Relaxed structures: Pnma TiSi(210) on Pna21 BeSiN2(010)

1 cell of TiSi(210) on 2 of BeSiN2(010), with [001] along [100]; the film is strained by −0.4% and −4.1% in the plane and +0.7% along its normal. The learned potential PET-MAD placed the film on the substrate, for up to three pairs of terminations. DFT then relaxed up to 6 Å on each side of the interface, with the rest of the substrate held and the rest of the film rigid, and the same atoms of each slab alone.

The strained slab of Pnma TiSi(210) alone (20 Si and 20 Ti atoms), relaxed in r2SCAN+rVV10:
40
Lattice="0 4.9695 0 -9.3444 0 0 0 0 24" pbc="T T F"
Si -9.012 2.128 6.581
Si -4.339 3.143 6.581
Ti -6.594 1.993 7.042
Ti -1.921 3.278 7.043
Si -1.383 0.733 7.29
Si -6.055 4.538 7.29
Ti -3.861 0.766 7.466
Ti -8.533 4.505 7.465
Si -2.252 2.039 9.176
Si -6.924 3.232 9.176
Ti -9.125 2.025 9.292
Ti -4.454 3.246 9.293
Ti -6.397 0.794 9.783
Ti -1.725 4.477 9.785
Si -3.934 0.656 9.986
Si -8.607 4.614 9.985
Si -4.826 2.113 11.598
Si -0.153 3.156 11.598
Ti -2.357 2.029 11.753
Ti -7.028 3.249 11.754
Ti -8.96 0.759 12.243
Ti -4.29 4.505 12.244
Si -6.501 0.681 12.393
Si -1.823 4.596 12.396
Si -7.371 2.146 14.011
Si -2.699 3.128 14.01
Ti -4.918 2.003 14.196
Ti -0.245 3.267 14.194
Ti -2.168 0.747 14.712
Ti -6.84 4.526 14.712
Si -9.048 0.736 14.796
Si -4.375 4.538 14.796
Ti -7.423 2.023 16.521
Ti -2.75 3.251 16.522
Si -0.562 2.047 16.677
Si -5.234 3.228 16.674
Ti -4.691 0.796 16.937
Ti -0.02 4.48 16.937
Si -2.273 0.667 17.429
Si -6.946 4.607 17.427

The interface (24 Be, 48 N, 44 Si and 20 Ti atoms), relaxed in r2SCAN+rVV10:
136
Lattice="0 4.9695 0 -9.3444 0 0 0 0 43.2" pbc="T T F"
N -6.356 2.101 7.542
N -1.684 2.101 7.542
N -8.725 0.455 7.606
N -4.053 0.455 7.606
Si -7.089 0.672 7.795
Si -2.417 0.672 7.795
Be -4.794 1.942 7.75
Be -0.122 1.942 7.75
Be -6.993 2.931 8.896
Be -2.321 2.931 8.896
Si -9.334 4.538 8.949
Si -4.662 4.538 8.949
N -6.409 4.565 8.938
N -1.736 4.565 8.938
N -8.773 2.904 8.987
N -4.101 2.904 8.987
N -8.784 0.411 10.397
N -4.112 0.411 10.397
Si -9.341 2.058 10.421
N -6.414 2.089 10.434
Si -4.669 2.058 10.421
N -1.741 2.089 10.434
Be -7.01 0.413 10.455
Be -2.338 0.413 10.455
N -8.751 2.878 11.828
Si -7.006 2.907 11.843
N -4.079 2.878 11.828
Si -2.333 2.907 11.843
Be -9.343 4.559 11.844
Be -4.671 4.559 11.844
N -6.444 4.547 11.86
N -1.772 4.547 11.86
N -8.754 0.394 13.294
Si -7.006 0.422 13.276
N -4.082 0.394 13.294
Si -2.333 0.422 13.276
Be -9.343 2.075 13.275
N -6.444 2.062 13.259
Be -4.671 2.075 13.275
N -1.772 2.062 13.259
N -8.78 2.907 14.73
Be -7.007 2.895 14.713
N -4.108 2.907 14.73
Be -2.335 2.895 14.713
Si -9.342 4.548 14.712
Si -4.669 4.548 14.712
N -6.418 4.576 14.695
N -1.746 4.576 14.695
N -8.78 0.422 16.128
Be -7.007 0.41 16.145
N -4.108 0.422 16.128
Be -2.335 0.41 16.145
Si -9.342 2.063 16.146
Si -4.669 2.063 16.146
N -6.418 2.091 16.163
N -1.746 2.091 16.163
N -8.754 2.878 17.564
Si -7.006 2.907 17.581
N -4.082 2.878 17.564
Si -2.333 2.907 17.581
N -6.444 4.547 17.599
N -1.772 4.547 17.599
Be -9.343 4.559 17.582
Be -4.671 4.559 17.582
N -8.754 0.404 19.02
Si -7.006 0.422 19.015
N -4.082 0.386 19.023
Si -2.332 0.424 19.014
N -6.443 2.062 19.005
Be -4.671 2.064 19.015
N -1.773 2.066 19.001
Be 0.001 2.081 19.012
Si -4.67 4.526 20.432
Si -9.341 4.564 20.439
N -6.418 4.567 20.426
N -1.742 4.58 20.424
N -8.777 2.922 20.457
Be -7.014 2.899 20.455
N -4.119 2.883 20.469
Be -2.338 2.904 20.46
N -4.088 0.398 21.843
N -8.756 0.467 21.844
Be -6.995 0.409 21.907
Be -2.324 0.431 21.903
Si -4.667 2.024 21.898
N -1.741 2.095 21.918
Si -0.007 2.092 21.883
N -6.418 2.047 21.962
Be -4.686 4.438 23.132
N -8.763 3.019 23.221
Be -0.074 4.562 23.153
N -4.045 2.852 23.262
Si -7.059 2.979 23.288
Si -2.313 2.973 23.332
N -6.329 4.511 23.251
N -1.722 4.601 23.265
Si -8.475 0.67 25.152
Ti -1.55 0.675 25.154
Ti -6.218 4.551 25.243
Si -3.796 4.689 25.339
Ti -4.232 2.139 25.476
Ti -8.92 3.202 25.535
Si -6.693 2.106 25.681
Si -2.016 3.139 25.822
Si -5.76 0.747 27.501
Si -1.1 4.609 27.484
Ti -8.229 0.802 27.678
Ti -3.554 4.544 27.792
Ti -1.627 2.047 28.135
Ti -6.302 3.293 28.099
Si -4.085 2.142 28.269
Si -8.758 3.204 28.257
Si -7.852 4.637 29.933
Si -3.183 0.741 29.974
Ti -5.642 0.816 30.088
Ti -0.968 4.565 30.087
Ti -8.38 2.073 30.578
Ti -3.71 3.295 30.577
Si -1.503 2.164 30.73
Si -6.169 3.218 30.727
Si -0.627 0.696 32.344
Si -5.299 4.683 32.345
Ti -3.08 0.834 32.528
Ti -7.752 4.54 32.529
Ti -5.83 2.093 33.046
Ti -1.157 3.284 33.046
Si -8.294 2.105 33.13
Si -3.622 3.272 33.13
Ti -0.576 0.818 34.856
Ti -5.247 4.56 34.855
Si -7.436 0.795 35.008
Si -2.763 4.583 35.011
Ti -3.305 2.047 35.271
Ti -7.979 3.333 35.271
Si -5.724 2.175 35.76
Si -1.053 3.203 35.763
